Relaxed structures from a DFT study of perovskite SrTiO3; (001) film clamped to the lattice of BaSnO3

They can include metastable forms, forms that only their symmetry keeps from distorting, and reference structures, such as a clean host or a free molecule. Many lattices were held, and may come from another functional. Learned potentials proposed many of the starting structures, and made any amorphous part.

A crystal, started in the perovskite structure (SrTiO3), relaxed in PBEsol while clamped as a (001) film:
{"group": "Ima2", "cell": {"a": 7.462, "b": 5.829, "c": 5.829}, "sites": [["O", "4b", 0.25, 0.544, 0.7816], ["O", "8c", 0.0215, 0.2389, 0.0149], ["Sr", "4b", 0.25, 0.507, 0.2211], ["Ti", "4a", 0, 0, 0.2175]]}

A crystal, started in the perovskite structure (SrTiO3), relaxed in r2SCAN+rVV10 while clamped as a (001) film:
{"group": "Cm", "cell": {"a": 8.242, "b": 7.489, "c": 5.828, "beta": 135.0}, "sites": [["O", "2a", 0.042, 0, 0.5122], ["O", "2a", 0.4616, 0, 0.4318], ["O", "4b", 0.2408, 0.2697, 0.9763], ["O", "4b", 0.2631, 0.2697, 0.4986], ["Sr", "2a", 0.008, 0, 0.0334], ["Sr", "2a", 0.4958, 0, 0.0212], ["Ti", "4b", 0.0019, 0.25, 0.5333]]}

A crystal, started in the perovskite structure (BaSnO3), loosely relaxed in LDA with the lattice free:
{"group": "Pm-3m", "cell": {"a": 4.085}, "sites": [["Ba", "1a", 0, 0, 0], ["O", "3c", 0, 0.5, 0.5], ["Sn", "1b", 0.5, 0.5, 0.5]]}

A crystal, started in the perovskite structure (SrTiO3), relaxed in LDA while clamped as a (001) film:
{"group": "Cm", "cell": {"a": 8.17, "b": 7.383, "c": 5.777, "beta": 135.0}, "sites": [["O", "2a", 0.0481, 0, 0.5153], ["O", "2a", 0.4557, 0, 0.4231], ["O", "4b", 0.2414, 0.2725, 0.9778], ["O", "4b", 0.2624, 0.2726, 0.4988], ["Sr", "2a", 0.0086, 0, 0.0358], ["Sr", "2a", 0.4952, 0, 0.0225], ["Ti", "4b", 0.0019, 0.25, 0.5326]]}
